Relaxed point defects in CdMg4S5 (P63/mmc)

Each is one defect in a periodic cell, named by the atoms that it adds and removes. Nearby atoms may have rearranged, and its site needn't be the most stable one. Unless it was free, the lattice is the bulk crystal's, which may come from another functional.

S in place of one Mg atom (Cd18Mg71S91, charge -3, atomic moments summing to 0.6 μB), relaxed in r2SCAN+rVV10:
180
Lattice="11.0159 0 0 5.5079 9.54 0 0 0 31.027" pbc="T T T"
Cd 3.583 0.027 0.028
Cd 7.269 6.411 0.027
Cd 10.935 0.033 0.18
S 7.206 2.184 1.396
S 11.129 2.295 1.384
S 14.583 8.256 1.377
S 9.155 5.364 1.645
S 10.931 8.444 1.648
S 3.682 2.107 1.69
S 5.51 5.267 1.686
S 12.842 5.286 1.738
S 7.28 8.497 1.784
Mg 9.237 3.381 3.125
Mg 12.689 9.36 3.124
Mg 3.676 0.015 3.212
Mg 1.863 3.146 3.173
Mg 5.552 3.135 3.169
Mg 3.703 6.321 3.176
Mg 7.318 6.318 3.211
Mg 11.019 6.341 3.202
S 9.209 1.022 3.278
Mg 5.705 9.408 3.76
S 5.597 1.02 4.726
S 1.989 1.122 4.749
S 3.709 4.204 4.738
S 7.411 4.159 4.729
S 11.042 4.222 4.71
S 9.209 7.39 4.714
S 12.871 7.385 4.712
S 5.525 7.227 4.754
S 9.453 0.885 5.711
Mg 5.56 3.13 6.285
Mg 1.855 3.157 6.312
Mg 3.688 6.324 6.312
Mg 7.385 6.32 6.279
Mg 11.035 6.333 6.286
Mg 9.214 9.497 6.279
Mg 9.271 3.199 6.371
Mg 12.868 9.425 6.372
Mg 10.949 0.019 7.406
S 3.722 2.086 7.814
S 5.543 5.24 7.816
S 9.198 5.288 7.835
S 12.873 5.266 7.814
S 7.483 8.377 7.783
S 11.016 8.443 7.832
S 7.327 2.105 7.917
S 11.128 2.336 7.982
S 14.548 8.241 7.984
Mg 5.545 3.14 9.343
Mg 11.047 6.326 9.35
Mg 7.326 6.374 9.346
Mg 9.142 9.52 9.344
Mg 9.214 3.123 9.392
Mg 1.9 3.151 9.394
Mg 3.717 6.289 9.396
Mg 12.906 9.51 9.393
S 5.521 1.028 10.905
S 1.945 1.083 10.935
S 9.119 1.082 10.949
S 3.703 4.208 10.902
S 7.366 4.225 10.907
S 11.037 4.251 10.947
S 5.531 7.294 10.934
S 9.196 7.397 10.892
S 12.844 7.378 10.948
Mg 5.535 9.513 12.022
Mg 3.681 0 12.379
Mg 7.362 -0.001 12.396
Mg 1.858 3.135 12.399
Mg 5.537 3.148 12.391
Mg 9.178 3.142 12.395
Mg 3.712 6.341 12.399
Mg 7.333 6.331 12.38
Mg 11.017 6.345 12.392
S 3.698 2.112 13.936
S 7.337 2.11 13.944
S 11.024 2.1 13.892
S 5.515 5.256 13.938
S 9.18 5.283 13.914
S 12.866 5.276 13.917
S 7.351 8.461 13.878
S 11.017 8.465 13.917
S 14.69 8.457 13.899
Cd 5.519 9.526 15.449
Cd 1.833 3.167 15.539
Cd 9.209 3.169 15.54
Cd 3.679 6.361 15.541
Cd 7.356 6.369 15.533
Cd 11.028 6.352 15.543
Cd 9.175 9.522 15.533
Cd 12.872 9.519 15.542
Cd 5.516 3.171 15.57
S 1.851 1.066 17.236
S 9.203 1.065 17.236
S 5.527 7.437 17.234
S 5.527 1.062 17.257
S 3.685 4.253 17.261
S 7.368 4.252 17.256
S 11.034 4.254 17.253
S 9.199 7.428 17.251
S 12.868 7.427 17.257
Mg 0.016 0.013 18.676
Mg 3.689 0.016 18.697
Mg 7.363 0.018 18.699
Mg 1.856 3.189 18.698
Mg 5.525 3.191 18.703
Mg 9.195 3.187 18.697
Mg 3.696 6.372 18.699
Mg 7.355 6.373 18.696
Mg 11.031 6.373 18.706
S 3.679 2.131 20.243
S 7.357 2.134 20.243
S 11.029 2.131 20.237
S 5.521 5.313 20.245
S 9.188 5.311 20.241
S 12.863 5.314 20.242
S 7.353 8.497 20.233
S 11.028 8.492 20.244
S 14.699 8.493 20.237
Mg 0.01 0.015 21.746
Mg 3.682 0.015 21.75
Mg 7.356 0.019 21.748
Mg 5.519 3.193 21.75
Mg 9.192 3.197 21.748
Mg 12.861 3.199 21.747
Mg 3.682 6.378 21.747
Mg 7.357 6.381 21.75
Mg 11.025 6.376 21.749
S 1.845 1.082 23.259
S 5.517 1.079 23.26
S 9.193 1.081 23.261
S 3.687 4.261 23.252
S 7.351 4.263 23.258
S 11.025 4.26 23.259
S 5.517 7.439 23.263
S 9.19 7.442 23.254
S 12.862 7.443 23.257
Mg 3.673 0.02 24.799
Mg 7.346 0.015 24.791
Mg 11.022 0.019 24.805
Mg 5.506 3.203 24.792
Mg 9.187 3.206 24.792
Mg 12.862 3.205 24.791
Mg 7.347 6.384 24.8
Mg 11.021 6.379 24.793
Mg 14.69 6.375 24.794
S 3.672 2.146 26.283
S 7.348 2.139 26.265
S 11.016 2.139 26.277
S 5.504 5.319 26.286
S 9.175 5.331 26.272
S 12.859 5.315 26.273
S 7.345 8.5 26.284
S 11.004 8.498 26.267
S 14.69 8.502 26.277
Mg 7.342 0.031 27.844
Mg 5.551 3.175 27.828
Mg 9.174 3.208 27.845
Mg 12.825 3.181 27.826
Mg 10.99 6.399 27.834
Mg 14.693 6.421 27.829
Mg 3.661 0.01 27.861
Mg 11.019 0.026 27.894
Mg 7.348 6.405 27.864
S 11.009 4.305 29.232
S 12.807 7.431 29.228
S 1.845 1.062 29.282
S 5.481 1.053 29.253
S 9.182 1.086 29.259
S 3.676 4.255 29.273
S 7.346 4.3 29.259
S 5.526 7.451 29.288
S 9.169 7.446 29.364
Cd 1.889 3.232 30.947
Cd 3.645 6.267 30.942
Cd 7.317 0.005 30.985
Cd 5.45 3.198 30.956
Cd 9.153 3.205 30.983
Cd 11.066 6.332 31.019

S in place of one Cd atom (Cd17Mg72S91, charge +2), loosely relaxed in r2SCAN+rVV10:
180
Lattice="11.0159 0 0 5.5079 9.54 0 0 0 31.027" pbc="T T T"
S 10.975 0.043 0.005
Cd 5.503 3.182 0.009
Cd 9.151 3.239 -0.002
Cd 7.343 6.368 -0.002
Cd 9.186 9.535 0.003
Cd 12.794 9.534 0
S 11.006 1.94 1.481
S 14.802 8.563 1.507
S 7.243 8.54 1.57
S 3.669 2.118 1.684
S 7.335 2.118 1.676
S 5.499 5.289 1.683
S 9.171 5.295 1.672
S 12.856 5.294 1.674
S 11.012 8.475 1.679
Mg 3.694 0.036 3.203
Mg 7.3 0.054 3.208
Mg 1.919 3.186 3.217
Mg 5.506 3.174 3.203
Mg 9.096 3.186 3.21
Mg 3.704 6.295 3.211
Mg 7.315 6.319 3.202
Mg 11.017 6.355 3.174
Mg 5.514 9.526 3.248
S 11.016 4.198 4.612
S 9.161 7.428 4.641
S 12.882 7.435 4.626
S 1.83 1.058 4.668
S 5.504 1.063 4.712
S 9.183 1.057 4.663
S 3.682 4.235 4.717
S 7.336 4.24 4.71
S 5.505 7.422 4.678
Mg 11.011 6.354 6.236
Mg 1.828 3.167 6.26
Mg 5.508 3.173 6.273
Mg 9.178 3.169 6.256
Mg 7.337 6.36 6.258
Mg 14.687 6.364 6.26
Mg 9.17 9.537 6.258
Mg 12.855 9.536 6.257
Mg 16.519 9.536 6.276
S 3.666 2.115 7.749
S 7.343 2.112 7.746
S 11.008 2.114 7.734
S 5.501 5.296 7.746
S 9.181 5.295 7.717
S 12.842 5.296 7.715
S 7.338 8.473 7.737
S 11.012 8.468 7.715
S 14.684 8.476 7.738
Mg -0.001 -0.001 9.312
Mg 1.832 3.174 9.304
Mg 5.509 3.18 9.311
Mg 9.178 3.175 9.304
Mg 3.675 6.357 9.305
Mg 7.337 6.354 9.304
Mg 11.014 6.358 9.292
Mg 9.178 9.539 9.303
Mg 12.849 9.538 9.304
S 1.836 1.056 10.799
S 5.506 1.058 10.795
S 9.178 1.056 10.797
S 3.664 4.236 10.792
S 7.35 4.239 10.796
S 11.014 4.241 10.79
S 5.508 7.423 10.798
S 9.176 7.416 10.787
S 12.852 7.416 10.79
Mg 11.009 6.356 12.346
Mg 5.502 3.178 12.353
Mg 9.176 3.172 12.352
Mg 12.844 3.174 12.352
Mg 3.669 6.353 12.35
Mg 7.337 6.354 12.352
Mg 9.175 9.532 12.351
Mg 12.846 9.534 12.351
Mg 16.517 9.537 12.355
S 3.666 2.113 13.827
S 7.335 2.115 13.827
S 11.009 2.114 13.83
S 5.502 5.293 13.83
S 9.172 5.293 13.825
S 12.845 5.295 13.824
S 7.337 8.472 13.828
S 11.01 8.474 13.826
S 14.679 8.47 13.827
Cd 0 0 15.513
Cd 7.344 0.001 15.513
Cd 1.836 3.181 15.513
Cd 5.508 3.181 15.516
Cd 9.179 3.18 15.513
Cd 3.673 6.358 15.514
Cd 7.344 6.359 15.513
Cd 11.016 6.36 15.511
Cd 9.181 9.539 15.513
S 1.846 1.067 17.197
S 5.514 1.068 17.2
S 9.188 1.067 17.195
S 3.678 4.244 17.2
S 7.355 4.247 17.2
S 11.022 4.248 17.197
S 5.517 7.428 17.196
S 9.187 7.425 17.196
S 12.86 7.426 17.199
Mg 0.006 0.007 18.671
Mg 3.678 0.003 18.675
Mg 7.352 0.007 18.674
Mg 1.841 3.185 18.675
Mg 5.515 3.187 18.679
Mg 9.187 3.183 18.674
Mg 3.682 6.364 18.674
Mg 7.349 6.366 18.674
Mg 11.021 6.366 18.673
S 3.675 2.121 20.234
S 7.344 2.123 20.235
S 11.019 2.121 20.229
S 5.513 5.301 20.239
S 9.178 5.298 20.229
S 12.856 5.302 20.23
S 7.343 8.483 20.227
S 11.021 8.485 20.233
S 14.691 8.48 20.226
Mg 0.002 0.002 21.714
Mg 3.673 0 21.721
Mg 7.351 0.002 21.722
Mg 1.839 3.184 21.722
Mg 5.511 3.182 21.733
Mg 9.184 3.182 21.722
Mg 3.674 6.363 21.723
Mg 7.351 6.365 21.722
Mg 11.016 6.361 21.715
S 1.841 1.066 23.288
S 5.516 1.071 23.309
S 9.189 1.068 23.289
S 3.685 4.242 23.31
S 7.346 4.242 23.308
S 11.022 4.24 23.279
S 5.516 7.424 23.287
S 9.186 7.427 23.279
S 12.859 7.427 23.278
Mg 0.004 0.004 24.748
Mg 3.67 0.006 24.765
Mg 7.359 0.005 24.765
Mg 1.838 3.181 24.769
Mg 5.516 3.184 24.79
Mg 9.191 3.179 24.768
Mg 3.68 6.371 24.768
Mg 7.346 6.37 24.768
Mg 11.023 6.359 24.754
S 9.185 5.307 26.315
S 12.855 5.304 26.317
S 7.342 8.488 26.346
S 11.017 8.473 26.307
S 3.647 2.106 26.392
S 7.387 2.1 26.416
S 11.016 2.113 26.356
S 5.51 5.324 26.39
S 14.694 8.49 26.355
Mg 5.514 3.179 27.849
Mg 12.825 3.234 27.821
Mg 9.225 3.258 27.814
Mg 7.399 6.371 27.82
Mg 11.022 6.364 27.819
Mg 14.644 6.369 27.822
Mg 5.519 9.532 27.783
Mg 9.215 9.49 27.816
Mg 12.808 9.47 27.808
S 5.516 1.058 29.346
S 3.677 4.249 29.342
S 11.023 4.258 29.35
S 9.194 7.425 29.344
S 12.85 7.423 29.346
S 7.355 4.25 29.351
S 1.723 1.009 29.497
S 5.509 7.541 29.461
S 9.333 0.979 29.552
Cd 1.864 3.217 31.022
Cd 3.671 6.345 31.017
Cd 11.016 6.367 31.015

S in place of one Cd atom (Cd17Mg72S91, charge +1, atomic moments summing to 0.7 μB), loosely relaxed in r2SCAN+rVV10:
180
Lattice="11.0159 0 0 5.5079 9.54 0 0 0 31.027" pbc="T T T"
S 10.792 0.386 0
Cd 5.508 3.186 0.001
Cd 9.059 3.389 -0.001
Cd 3.741 6.445 0.001
Cd 7.268 6.492 -0.002
Cd 12.765 9.472 0.065
S 10.941 1.946 1.387
S 3.644 2.093 1.677
S 7.316 2.098 1.676
S 12.801 5.222 1.673
S 5.477 5.278 1.68
S 9.132 5.297 1.708
S 10.94 8.442 1.687
S 7.282 8.484 1.717
S 14.566 8.405 1.771
Mg 1.935 3.176 3.23
Mg 5.475 3.151 3.187
Mg 9.003 3.189 3.236
Mg 10.983 6.312 3.186
Mg 14.635 6.297 3.2
Mg 7.286 6.358 3.194
Mg 16.451 9.418 3.189
Mg 9.117 9.489 3.187
Mg 12.769 9.493 3.214
S 10.974 4.137 4.614
S 1.773 1.038 4.666
S 5.46 1.032 4.706
S 9.142 1.036 4.674
S 3.653 4.211 4.732
S 7.28 4.22 4.732
S 5.462 7.38 4.732
S 9.142 7.378 4.716
S 12.796 7.365 4.722
Mg 10.968 6.328 6.246
Mg 9.137 9.502 6.244
Mg 16.477 9.511 6.248
Mg 5.471 3.141 6.266
Mg 9.139 3.134 6.256
Mg 12.804 3.13 6.256
Mg 7.304 6.334 6.26
Mg 14.643 6.332 6.265
Mg 12.804 9.502 6.253
S 9.151 5.26 7.744
S 12.801 5.259 7.745
S 3.632 2.084 7.752
S 7.304 2.082 7.755
S 10.975 2.087 7.752
S 5.466 5.271 7.769
S 10.974 8.449 7.76
S 14.644 8.45 7.755
S 7.304 8.451 7.752
Mg 5.476 3.158 9.305
Mg 9.146 3.155 9.303
Mg 12.824 3.155 9.302
Mg 7.311 6.333 9.302
Mg 10.985 6.334 9.299
Mg 14.656 6.333 9.305
Mg 9.148 9.515 9.298
Mg 12.818 9.512 9.302
Mg 16.491 9.512 9.3
S 1.809 1.04 10.807
S 5.482 1.042 10.807
S 9.155 1.041 10.807
S 3.647 4.219 10.809
S 7.319 4.22 10.809
S 10.99 4.216 10.805
S 5.483 7.4 10.808
S 9.152 7.398 10.804
S 12.828 7.398 10.807
Mg 10.993 6.34 12.348
Mg 9.157 9.521 12.349
Mg 5.486 3.16 12.354
Mg 9.157 3.162 12.351
Mg 12.829 3.162 12.351
Mg 7.322 6.341 12.351
Mg 14.665 6.341 12.352
Mg 12.829 9.522 12.35
Mg 16.501 9.521 12.35
S 3.654 2.104 13.832
S 7.327 2.104 13.832
S 10.998 2.104 13.831
S 5.49 5.284 13.831
S 9.162 5.285 13.832
S 12.834 5.285 13.832
S 7.327 8.465 13.832
S 10.998 8.463 13.829
S 14.668 8.464 13.832
Cd 1.838 3.18 15.513
Cd 5.509 3.179 15.514
Cd 9.181 3.179 15.513
Cd 3.673 6.358 15.514
Cd 7.345 6.359 15.513
Cd 11.017 6.359 15.512
Cd 5.509 9.539 15.513
Cd 9.182 9.539 15.512
Cd 12.851 9.539 15.512
S 1.858 1.074 17.194
S 5.528 1.074 17.194
S 9.2 1.073 17.194
S 3.693 4.252 17.197
S 7.364 4.253 17.194
S 11.036 4.253 17.193
S 5.528 7.432 17.195
S 9.2 7.433 17.194
S 12.873 7.433 17.194
Mg 0.026 0.016 18.676
Mg 3.698 0.016 18.674
Mg 7.369 0.016 18.674
Mg 1.86 3.196 18.675
Mg 5.535 3.195 18.678
Mg 9.205 3.196 18.674
Mg 3.697 6.375 18.677
Mg 7.369 6.375 18.674
Mg 11.042 6.374 18.672
S 3.702 2.134 20.219
S 7.377 2.135 20.22
S 11.044 2.136 20.218
S 5.54 5.317 20.222
S 9.209 5.315 20.216
S 12.879 5.317 20.218
S 7.373 8.495 20.218
S 11.046 8.495 20.217
S 14.717 8.497 20.219
Mg 0.039 0.02 21.725
Mg 3.71 0.019 21.721
Mg 7.379 0.017 21.723
Mg 1.875 3.201 21.724
Mg 5.545 3.199 21.726
Mg 9.217 3.202 21.723
Mg 3.708 6.379 21.728
Mg 7.383 6.379 21.724
Mg 11.05 6.38 21.721
S 1.881 1.089 23.27
S 5.568 1.09 23.281
S 9.227 1.086 23.274
S 3.718 4.266 23.265
S 7.391 4.252 23.281
S 11.066 4.261 23.271
S 5.551 7.447 23.273
S 9.224 7.447 23.257
S 12.901 7.444 23.273
Mg 0.047 0.032 24.777
Mg 3.718 0.031 24.76
Mg 7.41 0.023 24.769
Mg 1.892 3.209 24.772
Mg 5.559 3.212 24.779
Mg 9.238 3.197 24.77
Mg 3.724 6.383 24.78
Mg 7.385 6.387 24.765
Mg 11.068 6.378 24.759
S 3.747 2.145 26.302
S 5.562 5.316 26.309
S 12.9 5.331 26.32
S 9.229 5.35 26.292
S 7.402 8.504 26.293
S 11.05 8.487 26.292
S 7.451 2.109 26.41
S 11.056 2.145 26.351
S 14.737 8.527 26.36
Mg 0.141 0.006 27.835
Mg 3.753 0.02 27.825
Mg 1.918 3.233 27.81
Mg 5.565 3.19 27.838
Mg 9.259 3.342 27.788
Mg 3.747 6.393 27.838
Mg 7.374 6.415 27.83
Mg 11.058 6.379 27.837
Mg 12.805 9.457 27.794
S 1.959 1.133 29.252
S 5.601 1.07 29.349
S 3.742 4.291 29.338
S 7.371 4.284 29.317
S 11.046 4.257 29.347
S 9.214 7.442 29.344
S 12.888 7.436 29.347
S 5.535 7.481 29.306
S 9.365 1.043 29.644
Cd 1.938 3.22 30.959
Cd 11.011 6.363 31.022
Cd 9.07 9.525 31.021

Mg in place of one S atom (Cd18Mg73S89, charge +2), loosely relaxed in r2SCAN+rVV10:
180
Lattice="11.0159 0 0 5.5079 9.54 0 0 0 31.027" pbc="T T T"
Cd 11.007 0.962 0.472
Mg 11.009 3.795 1.321
S 3.697 2.073 1.705
S 7.325 2.081 1.699
S 9.144 5.222 1.691
S 12.888 5.226 1.671
S 5.504 5.295 1.678
S 11.015 8.414 1.676
S 7.319 8.502 1.704
S 14.717 8.516 1.681
Mg 5.507 3.172 3.215
Mg 3.695 6.349 3.21
Mg 7.322 6.353 3.209
Mg 11.01 6.374 3.222
Mg 9.179 9.448 3.194
Mg 12.853 9.454 3.191
Mg 2.116 3.123 3.33
Mg 8.894 3.136 3.338
Mg 5.511 9.366 3.28
S 11.019 4.078 4.46
S 1.823 1.01 4.672
S 5.509 1.013 4.685
S 9.189 1.012 4.679
S 5.504 7.362 4.744
S 9.178 7.361 4.712
S 12.852 7.36 4.705
S 3.721 4.226 4.767
S 7.284 4.229 4.773
Mg 1.829 3.114 6.298
Mg 5.499 3.117 6.306
Mg 9.164 3.113 6.304
Mg 3.663 6.325 6.305
Mg 7.337 6.326 6.305
Mg 11.007 6.353 6.281
Mg 5.499 9.494 6.305
Mg 9.183 9.496 6.269
Mg 12.834 9.495 6.268
S 11.004 2.083 7.739
S 9.19 5.246 7.725
S 12.821 5.247 7.725
S 3.664 2.07 7.755
S 7.332 2.069 7.759
S 5.498 5.261 7.787
S 7.34 8.439 7.757
S 11.006 8.445 7.755
S 14.672 8.441 7.759
Mg 1.832 3.146 9.333
Mg 9.169 3.147 9.336
Mg 5.502 3.151 9.34
Mg 3.674 6.327 9.338
Mg 7.329 6.326 9.338
Mg 11.009 6.321 9.324
Mg 5.501 9.5 9.337
Mg 9.171 9.508 9.326
Mg 12.846 9.508 9.328
S 1.826 1.032 10.806
S 5.5 1.03 10.807
S 9.178 1.032 10.807
S 3.66 4.212 10.807
S 7.342 4.212 10.81
S 11.01 4.207 10.803
S 5.502 7.396 10.817
S 9.175 7.389 10.798
S 12.843 7.387 10.8
Mg 1.825 3.153 12.375
Mg 5.496 3.152 12.375
Mg 9.171 3.153 12.376
Mg 3.659 6.335 12.376
Mg 7.336 6.336 12.375
Mg 11.004 6.332 12.37
Mg 5.498 9.516 12.377
Mg 9.168 9.514 12.37
Mg 12.842 9.515 12.371
S 3.661 2.098 13.833
S 7.333 2.099 13.832
S 11.006 2.098 13.834
S 5.498 5.277 13.832
S 9.168 5.277 13.833
S 12.841 5.278 13.832
S 7.334 8.459 13.833
S 11.005 8.458 13.827
S 14.677 8.459 13.833
Cd 1.836 3.174 15.525
Cd 5.508 3.174 15.524
Cd 9.181 3.174 15.525
Cd 3.673 6.356 15.524
Cd 7.345 6.357 15.524
Cd 11.016 6.356 15.523
Cd 5.51 9.536 15.526
Cd 9.18 9.535 15.523
Cd 12.854 9.536 15.523
S 1.846 1.068 17.194
S 5.518 1.064 17.192
S 9.191 1.067 17.193
S 3.68 4.248 17.192
S 7.355 4.248 17.192
S 11.026 4.248 17.191
S 5.518 7.429 17.194
S 9.192 7.429 17.191
S 12.86 7.429 17.191
Mg 0.01 0.012 18.679
Mg 3.681 0.009 18.678
Mg 7.355 0.01 18.677
Mg 1.843 3.19 18.677
Mg 5.518 3.189 18.673
Mg 9.192 3.19 18.675
Mg 3.68 6.371 18.674
Mg 7.356 6.371 18.674
Mg 11.025 6.369 18.676
S 3.676 2.128 20.214
S 7.352 2.129 20.213
S 11.022 2.128 20.218
S 5.515 5.307 20.211
S 9.186 5.306 20.215
S 12.857 5.307 20.215
S 7.35 8.489 20.218
S 11.023 8.487 20.216
S 14.694 8.489 20.217
Mg 0.008 0.013 21.722
Mg 3.679 0.011 21.716
Mg 7.352 0.012 21.715
Mg 1.842 3.188 21.717
Mg 5.516 3.188 21.708
Mg 9.189 3.188 21.717
Mg 3.681 6.369 21.709
Mg 7.352 6.37 21.711
Mg 11.023 6.368 21.716
S 1.842 1.075 23.274
S 5.517 1.069 23.268
S 9.195 1.075 23.273
S 3.674 4.249 23.259
S 7.362 4.251 23.258
S 11.027 4.252 23.278
S 5.519 7.437 23.254
S 9.193 7.428 23.273
S 12.86 7.428 23.27
Mg 5.517 3.195 24.734
Mg 3.685 6.373 24.736
Mg 7.348 6.373 24.738
Mg 0.009 0.008 24.772
Mg 3.676 0.007 24.756
Mg 7.356 0.005 24.752
Mg 1.845 3.192 24.756
Mg 9.189 3.192 24.753
Mg 11.027 6.367 24.759
S 3.685 2.118 26.32
S 7.339 2.118 26.313
S 5.511 5.298 26.254
S 9.197 5.296 26.349
S 12.843 5.293 26.348
S 7.35 8.497 26.309
S 11.019 8.493 26.331
S 14.691 8.497 26.301
S 11.021 2.144 26.367
Mg 3.683 0.011 27.808
Mg 7.346 0.009 27.8
Mg 1.863 3.164 27.795
Mg 5.513 3.175 27.772
Mg 9.158 3.165 27.786
Mg 3.728 6.399 27.764
Mg 7.3 6.402 27.766
Mg 11.02 6.371 27.794
Mg 0.008 0.007 27.87
S 9.194 1.038 29.336
S 3.737 4.305 29.27
S 7.283 4.314 29.267
S 9.173 7.424 29.322
S 12.878 7.419 29.309
S 5.516 7.463 29.252
S 1.836 1.037 29.358
S 5.519 1.083 29.402
S 11.018 4.209 29.63
Cd 8.786 3.096 30.833
Cd 2.225 3.1 30.854
Cd 11.028 6.521 30.912
Cd 5.508 3.233 30.991
Cd 3.794 6.525 30.951
Cd 7.234 6.529 30.957
Cd 9.157 9.486 30.996
Cd 12.876 9.487 30.981

Mg in place of one S atom (Cd18Mg73S89, charge +4), relaxed in r2SCAN+rVV10:
180
Lattice="11.0159 0 0 5.5079 9.54 0 0 0 31.027" pbc="T T T"
Cd 0 0.001 0.046
Cd 3.672 0 0.039
Cd 7.345 -0.001 0.039
Cd 1.836 3.179 0.045
Cd 5.508 3.177 0.045
Cd 9.181 3.18 0.045
Cd 7.347 6.361 0.045
Cd 11.016 6.36 0.039
Cd 14.685 6.361 0.045
S 3.659 2.108 1.699
S 7.332 2.108 1.699
S 11.004 2.11 1.7
S 5.495 5.289 1.699
S 9.169 5.29 1.7
S 12.838 5.29 1.699
S 7.333 8.47 1.699
S 11.003 8.469 1.695
S 14.674 8.47 1.7
Mg 5.494 3.167 3.17
Mg 9.165 3.168 3.172
Mg 12.838 3.169 3.171
Mg 7.33 6.349 3.171
Mg 11.002 6.348 3.17
Mg 14.672 6.348 3.171
Mg 9.166 9.527 3.17
Mg 12.837 9.528 3.17
Mg 16.51 9.527 3.172
S 5.493 1.05 4.715
S 9.167 1.049 4.715
S 1.822 1.05 4.714
S 3.659 4.229 4.716
S 7.33 4.23 4.716
S 11.001 4.228 4.715
S 5.494 7.409 4.716
S 9.166 7.409 4.716
S 12.839 7.409 4.715
Mg 5.492 3.167 6.187
Mg 9.162 3.168 6.187
Mg 12.836 3.168 6.187
Mg 7.328 6.347 6.189
Mg 11 6.346 6.188
Mg 14.67 6.347 6.187
Mg 9.161 9.528 6.187
Mg 12.836 9.528 6.186
Mg 16.508 9.526 6.187
S 3.641 2.099 7.768
S 7.325 2.099 7.768
S 10.991 2.103 7.764
S 5.483 5.281 7.758
S 9.162 5.278 7.771
S 12.821 5.277 7.769
S 7.319 8.467 7.77
S 10.99 8.463 7.753
S 14.665 8.469 7.768
Mg 5.482 3.158 9.199
Mg 9.161 3.155 9.206
Mg 12.818 3.156 9.205
Mg 7.321 6.342 9.202
Mg 14.658 6.342 9.198
Mg 10.991 6.351 9.207
Mg 9.16 9.517 9.207
Mg 12.818 9.517 9.204
Mg 16.498 9.531 9.205
S 5.48 1.052 10.8
S 3.653 4.227 10.801
S 7.311 4.233 10.802
S 5.486 7.394 10.8
S 9.148 7.402 10.802
S 12.832 7.401 10.797
S 1.794 1.056 10.864
S 9.177 1.056 10.856
S 10.992 4.204 10.863
Mg 1.856 3.191 12.22
Mg 5.482 3.186 12.241
Mg 9.105 3.196 12.215
Mg 3.666 6.332 12.239
Mg 7.3 6.335 12.248
Mg 10.982 6.382 12.236
Mg 5.485 9.468 12.215
Mg 9.182 9.5 12.238
Mg 12.788 9.504 12.227
S 3.682 2.044 13.794
S 7.293 2.05 13.777
S 9.177 5.326 13.804
S 12.792 5.35 13.784
S 7.367 8.464 13.808
S 10.981 8.46 13.839
S 14.6 8.466 13.771
S 5.478 5.281 13.863
S 11.017 2.114 14.248
Cd 8.842 3.318 15.324
Cd 2.18 3.389 15.309
Cd 5.45 9.172 15.317
Cd 5.506 3.122 15.439
Cd 7.371 6.377 15.444
Cd 14.635 6.388 15.438
Cd 10.992 6.379 15.507
Cd 9.185 9.514 15.509
Cd 12.78 9.502 15.484
Mg 11.051 2.136 16.643
S 5.517 1.078 17.213
S 3.746 4.286 17.151
S 7.291 4.289 17.153
S 5.519 7.362 17.154
S 9.183 7.43 17.225
S 12.871 7.428 17.212
S 9.161 1.058 17.393
S 1.878 1.064 17.495
S 11.035 4.288 17.459
Mg 5.53 3.171 18.742
Mg 2.133 3.352 18.689
Mg 8.926 3.361 18.67
Mg 7.379 6.384 18.746
Mg 14.69 6.388 18.739
Mg 5.54 9.235 18.679
Mg 11.035 6.446 18.791
Mg 9.265 9.516 18.795
Mg 12.82 9.526 18.778
S 5.528 5.313 20.199
S 7.399 2.149 20.261
S 3.682 2.15 20.279
S 9.197 5.288 20.269
S 12.878 5.291 20.271
S 7.345 8.497 20.28
S 11.044 8.496 20.281
S 14.739 8.517 20.26
Mg 3.706 0.015 21.874
Mg 7.372 0.018 21.869
Mg 5.532 3.215 21.858
Mg 9.02 3.308 21.949
Mg 3.715 6.369 21.857
Mg 7.357 6.37 21.86
Mg 11.042 6.382 21.87
Mg 2.056 3.307 21.953
Mg 5.538 9.337 21.953
S 1.821 1.101 23.208
S 9.25 1.103 23.212
S 11.044 4.207 23.203
S 5.54 1.085 23.296
S 9.202 7.433 23.297
S 12.886 7.435 23.292
S 3.749 4.289 23.364
S 7.319 4.286 23.359
S 5.534 7.376 23.362
Mg 0.016 0.025 24.929
Mg 3.703 0.005 24.903
Mg 7.35 0.004 24.903
Mg 1.842 3.183 24.928
Mg 5.527 3.178 24.935
Mg 9.212 3.182 24.927
Mg 7.376 6.378 24.936
Mg 11.034 6.385 24.902
Mg 14.695 6.381 24.935
S 3.678 2.122 26.343
S 7.373 2.123 26.343
S 11.034 2.13 26.348
S 9.21 5.305 26.342
S 12.856 5.306 26.34
S 7.363 8.505 26.342
S 11.033 8.49 26.349
S 14.702 8.505 26.344
S 5.525 5.311 26.381
Mg 0.019 0.01 27.95
Mg 3.691 0.015 27.937
Mg 7.364 0.015 27.938
Mg 1.858 3.196 27.948
Mg 5.528 3.2 27.948
Mg 9.197 3.196 27.949
Mg 3.696 6.372 27.948
Mg 7.358 6.372 27.948
Mg 11.035 6.373 27.937
S 1.852 1.073 29.372
S 5.525 1.074 29.367
S 9.197 1.073 29.372
S 3.686 4.252 29.376
S 7.363 4.252 29.377
S 11.032 4.252 29.372
S 5.524 7.435 29.378
S 9.196 7.431 29.367
S 12.869 7.432 29.367
